Relaxed surfaces of Ni2Ga7Mn7 (Pmm2)

Miller indices refer to the conventional cell with roughly a = 3.7 Å, b = 7.8 Å, c = 7.8 Å. A slab's termination, or an adsorbate's site, needn't be the most stable one. Unless it was free, the lattice is the bulk crystal's, which may come from another functional.

A (122) slab (28 Ga, 28 Mn and 8 Ni atoms, net moment 0.7 μB), relaxed in RPBE with the first 32 atoms held:
64
Lattice="10.739 0 0 -5.0937 9.4438 0 0 0 21.0629" pbc="T T F"
Ga 0.299 3.025 5.749
Ga -2.361 7.704 5.688
Ga 9.698 0.578 5.758
Ga 4.382 0.807 5.75
Ga 7.033 5.248 5.751
Ga 3.168 7.754 5.772
Mn 8.384 2.975 5.937
Mn 0.376 7.758 5.944
Mn 1.664 0.631 6.03
Mn 7.024 0.636 5.98
Mn 3.08 3.062 6.007
Mn 4.428 5.317 5.98
Mn -0.988 5.404 5.989
Ga 1.761 5.381 5.993
Ni 5.71 3.021 6.093
Ni 5.806 7.655 6.105
Ga 7.019 2.232 8.107
Mn 5.752 4.551 8.145
Ga -4.909 9.24 8.097
Mn -0.997 2.185 8.184
Mn 4.381 2.239 8.156
Ga 1.747 2.302 8.172
Ga -2.269 4.568 8.17
Mn 0.459 4.592 8.204
Ni 3.112 4.575 8.179
Mn -3.544 6.95 8.154
Mn 1.834 6.905 8.195
Ga 4.472 6.862 8.17
Mn -2.142 9.284 8.161
Ga 0.582 9.306 8.192
Ni 3.214 9.277 8.151
Ga -0.799 6.898 8.259
Ga 8.383 1.323 10.332
Mn 0.401 1.386 10.348
Ni 5.762 1.378 10.328
Ga 4.517 3.734 10.338
Mn 1.837 3.79 10.326
Mn 3.209 6.056 10.334
Ga 3.172 1.351 10.411
Ga -0.793 3.818 10.393
Ni 0.578 6.094 10.401
Ga 5.96 6.078 10.405
Ga 1.962 8.367 10.407
Mn 4.637 8.461 10.355
Mn 7.194 3.715 10.452
Mn -2.091 6.129 10.465
Ga -3.38 8.448 10.464
Mn -0.69 8.427 10.467
Ni 3.109 2.903 12.378
Mn 7.085 0.585 12.533
Ni -2.044 7.701 12.501
Mn 1.78 0.585 12.634
Mn 8.473 2.983 12.616
Ga 1.946 5.256 12.606
Mn 4.644 5.254 12.583
Mn -0.755 5.371 12.556
Mn 0.587 7.593 12.574
Mn 6.025 7.693 12.641
Ga 9.81 0.596 12.762
Ga 5.7 2.83 12.769
Ga 0.506 2.961 12.763
Ga 7.373 5.452 12.844
Ga 3.358 7.621 12.808
Ga 4.41 0.455 12.876

A (122) slab (28 Ga, 28 Mn and 8 Ni atoms, net moment 0.6 μB), relaxed in RPBE with the first 32 atoms held:
64
Lattice="10.739 0 0 -5.0937 9.4438 0 0 0 21.0629" pbc="T T F"
Ga 4.417 0.455 5.729
Ga 9.809 0.592 5.796
Ga 5.707 2.837 5.828
Ga 0.501 2.955 5.8
Ga 7.372 5.44 5.768
Ga 3.352 7.629 5.771
Mn 1.783 0.574 5.928
Mn 6.027 7.688 5.934
Mn 7.093 0.587 6.043
Mn 8.473 2.974 5.983
Ga 1.943 5.256 5.95
Mn 4.641 5.257 5.987
Mn -0.756 5.365 6.026
Mn 0.584 7.594 6.017
Ni -2.031 7.687 6.09
Ni 3.119 2.899 6.17
Ga -3.346 8.421 8.097
Mn 0.404 1.363 8.195
Ga 3.129 1.384 8.164
Ni 5.761 1.356 8.205
Mn 7.195 3.708 8.172
Ga -0.799 3.824 8.183
Mn 1.834 3.762 8.2
Ga 4.472 3.754 8.249
Mn -2.088 6.114 8.152
Ni 0.565 6.097 8.177
Mn 3.206 6.073 8.211
Ga 5.923 6.091 8.186
Mn -0.713 8.427 8.161
Ga 1.925 8.384 8.186
Mn 4.648 8.472 8.202
Ga 8.376 1.319 8.259
Mn 0.456 4.603 10.348
Ga -0.832 6.904 10.327
Mn -0.982 2.186 10.385
Ga 7.042 2.211 10.446
Ga 1.714 2.323 10.421
Ga -2.299 4.573 10.418
Ni 3.095 4.589 10.415
Mn -3.536 6.942 10.423
Mn 1.802 6.898 10.358
Ga 4.427 6.881 10.415
Ni 3.197 9.238 10.369
Mn -2.146 9.287 10.447
Ga 0.53 9.316 10.391
Mn 4.37 2.243 10.455
Mn 5.752 4.561 10.452
Ga -4.929 9.255 10.463
Ni 5.715 3.018 12.487
Ni 5.797 7.66 12.459
Mn 1.648 0.632 12.551
Mn 7.015 0.631 12.573
Mn 8.376 2.97 12.632
Mn 3.072 3.064 12.587
Mn 4.421 5.318 12.604
Mn -0.995 5.401 12.588
Ga 1.747 5.383 12.577
Mn 0.362 7.76 12.632
Ga 9.685 0.574 12.812
Ga 0.285 3.031 12.845
Ga 7.029 5.249 12.841
Ga 3.148 7.754 12.804
Ga 4.375 0.81 12.853
Ga -2.374 7.703 12.895

A (122) slab with H added as an adsorbate (28 Ga, 1 H, 28 Mn and 8 Ni atoms, net moment 0.8 μB), relaxed in RPBE with the first 32 atoms held:
65
Lattice="-5.0937 9.4438 0 -10.739 0 0 0 0 21.0629" pbc="T T F"
Ga -10.44 3.025 5.749
Ga -13.1 7.704 5.688
Ga -1.041 0.578 5.758
Ga -6.357 0.807 5.75
Ga -3.706 5.248 5.751
Ga -7.571 7.754 5.772
Mn -2.355 2.975 5.937
Mn -10.363 7.758 5.944
Mn -9.075 0.631 6.03
Mn -3.715 0.636 5.98
Mn -7.659 3.062 6.007
Mn -6.311 5.317 5.98
Mn -11.727 5.404 5.989
Ga -8.978 5.381 5.993
Ni -5.029 3.021 6.093
Ni -4.933 7.655 6.105
Ga -3.72 2.232 8.107
Mn -4.987 4.551 8.145
Ga -15.648 9.24 8.097
Mn -11.736 2.185 8.184
Mn -6.358 2.239 8.156
Ga -8.992 2.302 8.172
Ga -13.008 4.568 8.17
Mn -10.28 4.592 8.204
Ni -7.627 4.575 8.179
Mn -14.283 6.95 8.154
Mn -8.905 6.905 8.195
Ga -6.267 6.862 8.17
Mn -12.881 9.284 8.161
Ga -10.157 9.306 8.192
Ni -7.525 9.277 8.151
Ga -11.538 6.898 8.259
Ga -2.349 1.318 10.32
Mn -10.326 1.385 10.346
Ni -4.966 1.382 10.313
Ga -6.22 3.735 10.339
Mn -8.898 3.794 10.321
Mn -7.531 6.055 10.332
Ga -7.565 1.351 10.414
Mn -3.542 3.707 10.443
Ga -11.527 3.818 10.397
Ni -10.158 6.096 10.395
Ga -4.775 6.078 10.408
Ga -14.111 8.445 10.444
Ga -8.774 8.364 10.411
Mn -6.095 8.454 10.361
Mn -12.83 6.132 10.481
Mn -11.433 8.426 10.476
Ni -7.626 2.91 12.379
Mn -3.659 0.596 12.515
Mn -8.973 0.61 12.611
Mn -2.263 2.988 12.608
Ga -8.798 5.263 12.596
Mn -6.103 5.26 12.587
Mn -11.506 5.39 12.56
Mn -10.166 7.601 12.572
Ni -12.806 7.719 12.567
Mn -4.74 7.693 12.622
Ga -0.941 0.608 12.713
Ga -6.323 0.481 12.848
Ga -5.032 2.844 12.774
Ga -10.231 2.972 12.773
Ga -3.381 5.439 12.847
Ga -7.389 7.629 12.825
H -14.006 8.406 13.517

A (122) slab with H added as an adsorbate (28 Ga, 1 H, 28 Mn and 8 Ni atoms, net moment 0.6 μB), relaxed in RPBE with the first 32 atoms held:
65
Lattice="-5.0937 9.4438 0 -10.739 0 0 0 0 21.0629" pbc="T T F"
Ga -6.322 0.455 5.729
Ga -0.93 0.592 5.796
Ga -5.032 2.837 5.828
Ga -10.238 2.955 5.8
Ga -3.367 5.44 5.768
Ga -7.387 7.629 5.771
Mn -8.956 0.574 5.928
Mn -4.712 7.688 5.934
Mn -3.646 0.587 6.043
Mn -2.266 2.974 5.983
Ga -8.796 5.256 5.95
Mn -6.098 5.257 5.987
Mn -11.495 5.365 6.026
Mn -10.155 7.594 6.017
Ni -12.77 7.687 6.09
Ni -7.62 2.899 6.17
Ga -14.085 8.421 8.097
Mn -10.335 1.363 8.195
Ga -7.61 1.384 8.164
Ni -4.978 1.356 8.205
Mn -3.544 3.708 8.172
Ga -11.538 3.824 8.183
Mn -8.905 3.762 8.2
Ga -6.267 3.754 8.249
Mn -12.827 6.114 8.152
Ni -10.174 6.097 8.177
Mn -7.533 6.073 8.211
Ga -4.816 6.091 8.186
Mn -11.452 8.427 8.161
Ga -8.814 8.384 8.186
Mn -6.091 8.472 8.202
Ga -2.363 1.319 8.259
Mn -10.283 4.608 10.345
Ga -11.576 6.906 10.328
Mn -8.944 6.889 10.348
Mn -11.729 2.191 10.39
Ga -3.703 2.212 10.434
Ga -9.027 2.328 10.42
Ga -13.044 4.572 10.424
Ni -7.645 4.59 10.409
Mn -14.278 6.948 10.413
Ga -6.316 6.879 10.413
Ni -7.551 9.228 10.38
Ga -15.672 9.257 10.447
Mn -12.891 9.289 10.431
Ga -10.206 9.323 10.394
Mn -6.366 2.249 10.476
Mn -4.988 4.556 10.467
Ni -4.95 7.661 12.448
Mn -9.095 0.633 12.53
Mn -3.725 0.632 12.573
Ni -5.01 3.013 12.563
Mn -2.345 2.973 12.636
Mn -7.661 3.062 12.588
Mn -6.316 5.314 12.604
Mn -11.731 5.406 12.586
Ga -8.992 5.385 12.57
Mn -10.375 7.762 12.62
Ga -1.054 0.568 12.776
Ga -6.387 0.787 12.841
Ga -10.45 3.037 12.848
Ga -3.704 5.274 12.831
Ga -7.604 7.755 12.81
Ga -13.119 7.707 12.898
H -3.846 2.248 13.498

A (122) slab with H added as an adsorbate (28 Ga, 1 H, 28 Mn and 8 Ni atoms, net moment 0.9 μB), relaxed in RPBE with the first 32 atoms held:
65
Lattice="-5.0937 9.4438 0 -10.739 0 0 0 0 21.0629" pbc="T T F"
Ga -10.44 3.025 5.749
Ga -13.1 7.704 5.688
Ga -1.041 0.578 5.758
Ga -6.357 0.807 5.75
Ga -3.706 5.248 5.751
Ga -7.571 7.754 5.772
Mn -2.355 2.975 5.937
Mn -10.363 7.758 5.944
Mn -9.075 0.631 6.03
Mn -3.715 0.636 5.98
Mn -7.659 3.062 6.007
Mn -6.311 5.317 5.98
Mn -11.727 5.404 5.989
Ga -8.978 5.381 5.993
Ni -5.029 3.021 6.093
Ni -4.933 7.655 6.105
Ga -3.72 2.232 8.107
Mn -4.987 4.551 8.145
Ga -15.648 9.24 8.097
Mn -11.736 2.185 8.184
Mn -6.358 2.239 8.156
Ga -8.992 2.302 8.172
Ga -13.008 4.568 8.17
Mn -10.28 4.592 8.204
Ni -7.627 4.575 8.179
Mn -14.283 6.95 8.154
Mn -8.905 6.905 8.195
Ga -6.267 6.862 8.17
Mn -12.881 9.284 8.161
Ga -10.157 9.306 8.192
Ni -7.525 9.277 8.151
Ga -11.538 6.898 8.259
Ga -2.351 1.317 10.327
Mn -10.327 1.376 10.341
Ni -4.969 1.383 10.317
Ga -6.22 3.733 10.337
Mn -8.9 3.789 10.323
Mn -7.528 6.054 10.331
Ga -7.564 1.354 10.402
Ga -11.525 3.813 10.404
Ni -10.161 6.094 10.397
Ga -4.78 6.072 10.397
Ga -8.773 8.358 10.421
Mn -6.091 8.455 10.353
Mn -3.538 3.713 10.454
Mn -12.823 6.121 10.461
Ga -14.097 8.434 10.487
Mn -11.42 8.427 10.469
Ni -7.638 2.895 12.374
Mn -3.657 0.587 12.516
Mn -8.95 0.572 12.629
Mn -2.263 2.968 12.614
Ga -8.789 5.247 12.598
Mn -11.494 5.329 12.568
Mn -6.1 5.253 12.576
Mn -10.114 7.594 12.596
Ni -12.77 7.681 12.575
Mn -4.712 7.677 12.639
Ga -0.927 0.59 12.751
Ga -5.036 2.834 12.768
Ga -10.233 2.952 12.774
Ga -3.38 5.422 12.835
Ga -7.38 7.622 12.823
Ga -6.313 0.468 12.856
H -11.601 6.923 13.478

A (122) slab with N added as an adsorbate (28 Ga, 28 Mn, 1 N and 8 Ni atoms, net moment 0.7 μB), relaxed in RPBE with the first 32 atoms held:
65
Lattice="-5.0937 9.4438 0 -10.739 0 0 0 0 21.0629" pbc="T T F"
Ga -10.44 3.025 5.749
Ga -13.1 7.704 5.688
Ga -1.041 0.578 5.758
Ga -6.357 0.807 5.75
Ga -3.706 5.248 5.751
Ga -7.571 7.754 5.772
Mn -2.355 2.975 5.937
Mn -10.363 7.758 5.944
Mn -9.075 0.631 6.03
Mn -3.715 0.636 5.98
Mn -7.659 3.062 6.007
Mn -6.311 5.317 5.98
Mn -11.727 5.404 5.989
Ga -8.978 5.381 5.993
Ni -5.029 3.021 6.093
Ni -4.933 7.655 6.105
Ga -3.72 2.232 8.107
Mn -4.987 4.551 8.145
Ga -15.648 9.24 8.097
Mn -11.736 2.185 8.184
Mn -6.358 2.239 8.156
Ga -8.992 2.302 8.172
Ga -13.008 4.568 8.17
Mn -10.28 4.592 8.204
Ni -7.627 4.575 8.179
Mn -14.283 6.95 8.154
Mn -8.905 6.905 8.195
Ga -6.267 6.862 8.17
Mn -12.881 9.284 8.161
Ga -10.157 9.306 8.192
Ni -7.525 9.277 8.151
Ga -11.538 6.898 8.259
Ga -2.363 1.314 10.3
Ni -4.981 1.38 10.313
Ga -6.214 3.733 10.339
Mn -8.894 3.799 10.326
Mn -7.535 6.054 10.329
Mn -10.338 1.392 10.357
Ga -7.581 1.359 10.416
Mn -3.533 3.705 10.421
Ga -11.523 3.83 10.399
Ni -10.163 6.097 10.407
Ga -4.784 6.075 10.412
Ga -8.785 8.361 10.413
Ga -14.13 8.452 10.439
Mn -6.106 8.454 10.364
Mn -12.838 6.137 10.49
Mn -11.447 8.425 10.48
Ni -7.608 2.936 12.381
Mn -3.655 0.608 12.503
Mn -8.962 0.611 12.637
Mn -2.247 2.971 12.575
Ga -8.809 5.277 12.598
Mn -6.122 5.261 12.591
Mn -11.513 5.393 12.576
Mn -10.171 7.623 12.583
Ni -12.805 7.714 12.605
Mn -4.722 7.665 12.645
Ga -0.961 0.615 12.698
Ga -6.284 0.54 12.794
Ga -4.995 2.872 12.78
Ga -10.227 2.971 12.781
Ga -3.404 5.357 12.818
Ga -7.392 7.642 12.827
N -14.197 8.523 13.568

A (122) slab with N added as an adsorbate (28 Ga, 28 Mn, 1 N and 8 Ni atoms, net moment 0.6 μB), relaxed in RPBE with the first 32 atoms held:
65
Lattice="-5.0937 9.4438 0 -10.739 0 0 0 0 21.0629" pbc="T T F"
Ga -6.322 0.455 5.729
Ga -0.93 0.592 5.796
Ga -5.032 2.837 5.828
Ga -10.238 2.955 5.8
Ga -3.367 5.44 5.768
Ga -7.387 7.629 5.771
Mn -8.956 0.574 5.928
Mn -4.712 7.688 5.934
Mn -3.646 0.587 6.043
Mn -2.266 2.974 5.983
Ga -8.796 5.256 5.95
Mn -6.098 5.257 5.987
Mn -11.495 5.365 6.026
Mn -10.155 7.594 6.017
Ni -12.77 7.687 6.09
Ni -7.62 2.899 6.17
Ga -14.085 8.421 8.097
Mn -10.335 1.363 8.195
Ga -7.61 1.384 8.164
Ni -4.978 1.356 8.205
Mn -3.544 3.708 8.172
Ga -11.538 3.824 8.183
Mn -8.905 3.762 8.2
Ga -6.267 3.754 8.249
Mn -12.827 6.114 8.152
Ni -10.174 6.097 8.177
Mn -7.533 6.073 8.211
Ga -4.816 6.091 8.186
Mn -11.452 8.427 8.161
Ga -8.814 8.384 8.186
Mn -6.091 8.472 8.202
Ga -2.363 1.319 8.259
Mn -10.29 4.599 10.329
Ga -11.565 6.905 10.322
Mn -8.934 6.906 10.342
Mn -11.728 2.191 10.38
Ga -9.019 2.332 10.43
Ga -13.038 4.58 10.4
Ni -7.646 4.586 10.411
Ga -6.313 6.87 10.434
Mn -14.273 6.952 10.411
Ni -7.548 9.239 10.377
Mn -12.897 9.285 10.429
Ga -10.207 9.317 10.381
Mn -6.385 2.227 10.466
Ga -3.713 2.223 10.474
Mn -4.99 4.572 10.461
Ga -15.681 9.258 10.46
Mn -9.101 0.63 12.539
Ga -9.014 5.393 12.518
Ni -4.921 7.673 12.461
Mn -3.744 0.648 12.605
Mn -7.643 3.045 12.641
Ni -5.022 3.028 12.616
Mn -2.364 2.991 12.644
Mn -11.723 5.404 12.56
Mn -10.358 7.746 12.623
Mn -6.325 5.353 12.669
Ga -1.064 0.591 12.808
Ga -6.412 0.723 12.832
Ga -10.438 3.039 12.824
Ga -3.669 5.327 12.798
Ga -7.593 7.769 12.794
Ga -13.096 7.723 12.902
N -6.37 3.821 13.633

A (122) slab with N added as an adsorbate (28 Ga, 28 Mn, 1 N and 8 Ni atoms, net moment 0.1 μB), relaxed in RPBE with the first 32 atoms held:
65
Lattice="-5.0937 9.4438 0 -10.739 0 0 0 0 21.0629" pbc="T T F"
Ga -6.322 0.455 5.729
Ga -0.93 0.592 5.796
Ga -5.032 2.837 5.828
Ga -10.238 2.955 5.8
Ga -3.367 5.44 5.768
Ga -7.387 7.629 5.771
Mn -8.956 0.574 5.928
Mn -4.712 7.688 5.934
Mn -3.646 0.587 6.043
Mn -2.266 2.974 5.983
Ga -8.796 5.256 5.95
Mn -6.098 5.257 5.987
Mn -11.495 5.365 6.026
Mn -10.155 7.594 6.017
Ni -12.77 7.687 6.09
Ni -7.62 2.899 6.17
Ga -14.085 8.421 8.097
Mn -10.335 1.363 8.195
Ga -7.61 1.384 8.164
Ni -4.978 1.356 8.205
Mn -3.544 3.708 8.172
Ga -11.538 3.824 8.183
Mn -8.905 3.762 8.2
Ga -6.267 3.754 8.249
Mn -12.827 6.114 8.152
Ni -10.174 6.097 8.177
Mn -7.533 6.073 8.211
Ga -4.816 6.091 8.186
Mn -11.452 8.427 8.161
Ga -8.814 8.384 8.186
Mn -6.091 8.472 8.202
Ga -2.363 1.319 8.259
Mn -10.279 4.612 10.343
Ga -11.577 6.912 10.323
Mn -11.727 2.192 10.402
Ga -3.69 2.193 10.445
Ga -9.017 2.333 10.422
Ga -13.041 4.576 10.431
Ni -7.641 4.588 10.416
Mn -8.941 6.89 10.351
Ga -6.313 6.872 10.416
Mn -14.286 6.952 10.403
Ni -7.534 9.217 10.359
Ga -15.659 9.254 10.425
Mn -12.896 9.295 10.41
Ga -10.198 9.318 10.394
Mn -6.354 2.249 10.493
Mn -4.984 4.546 10.476
Ni -4.958 7.687 12.446
Mn -9.129 0.638 12.522
Mn -3.785 0.662 12.584
Ni -5.012 3.025 12.626
Mn -7.667 3.066 12.608
Mn -6.32 5.328 12.614
Mn -11.724 5.426 12.575
Ga -8.994 5.393 12.574
Mn -10.369 7.762 12.628
Ga -1.08 0.573 12.707
Mn -2.368 3.03 12.694
Ga -6.459 0.745 12.8
Ga -3.707 5.358 12.801
Ga -7.625 7.789 12.799
Ga -10.452 3.046 12.857
Ga -13.116 7.727 12.889
N -3.655 2.114 13.569
